Relaxed crystal structures

GaV4O10 (C2/m), relaxed in r2SCAN:
{"group": "C2/m", "cell": {"a": 11.467, "b": 3.64, "c": 9.412, "beta": 99.57}, "sites": [["Ga", "2d", 0, 0.5, 0.5], ["V", "4i", 0.0877, 0, 0.1644], ["V", "4i", 0.7937, 0, 0.1688], ["O", "4i", 0.6186, 0, 0.1342], ["O", "4i", 0.9324, 0, 0.0988], ["O", "4i", 0.2575, 0, 0.1244], ["O", "4i", 0.0918, 0, 0.3355], ["O", "4i", 0.8376, 0, 0.3383]]}

GaV12O30 (Pmm2), relaxed in r2SCAN:
{"group": "Pmm2", "cell": {"a": 11.403, "b": 10.702, "c": 4.518}, "sites": [["Ga", "1a", 0, 0, 0.8304], ["V", "4i", 0.1525, 0.1689, 0.3778], ["V", "2f", 0.1495, 0.5, 0.3793], ["V", "2e", 0.3504, 0, 0.6111], ["V", "4i", 0.3508, 0.3339, 0.6091], ["O", "2g", 0, 0.1637, 0.4946], ["O", "1b", 0, 0.5, 0.487], ["O", "4i", 0.1456, 0.1654, 0.0267], ["O", "2f", 0.1466, 0.5, 0.0313], ["O", "4i", 0.3188, 0.1659, 0.5021], ["O", "2f", 0.3209, 0.5, 0.5041], ["O", "1c", 0.5, 0, 0.5041], ["O", "2h", 0.5, 0.3312, 0.4983], ["O", "2e", 0.3529, 0, 0.9588], ["O", "4i", 0.354, 0.333, 0.9567], ["O", "2e", 0.1754, 0, 0.502], ["O", "4i", 0.1814, 0.3345, 0.4873]]}
